Relaxed crystal structures

NiVO4 (C2/m), relaxed in r2SCAN+U:
{"group": "C2/m", "cell": {"a": 11.467, "b": 3.68, "c": 6.596, "beta": 106.65}, "sites": [["Ni", "4i", 0.2058, 0, 0.3141], ["V", "4i", 0.1039, 0, 0.7407], ["O", "4i", 0.0503, 0, 0.3488], ["O", "4i", 0.1393, 0, 0.9963], ["O", "4i", 0.2596, 0, 0.6488], ["O", "4i", 0.3675, 0, 0.3072]]}

NiPt3O6 (Cmmm), relaxed in r2SCAN+U:
{"group": "Cmmm", "cell": {"a": 7.145, "b": 9.889, "c": 3.159}, "sites": [["Ni", "2a", 0, 0, 0], ["Pt", "2b", 0.5, 0, 0], ["Pt", "4f", 0.25, 0.25, 0.5], ["O", "4j", 0, 0.147, 0.5], ["O", "8p", 0.2104, 0.3727, 0]]}

NiGeO2 (P21/c), relaxed in r2SCAN+U:
{"group": "P2_1/c", "cell": {"a": 7.574, "b": 5.838, "c": 5.1, "beta": 106.06}, "sites": [["Ni", "4e", -0.0103, 0.1211, 0.7284], ["Ge", "4e", 0.3299, 0.0868, 0.1792], ["O", "4e", 0.1852, 0.1553, 0.4391], ["O", "4e", 0.1517, 0.6127, 0.4896]]}
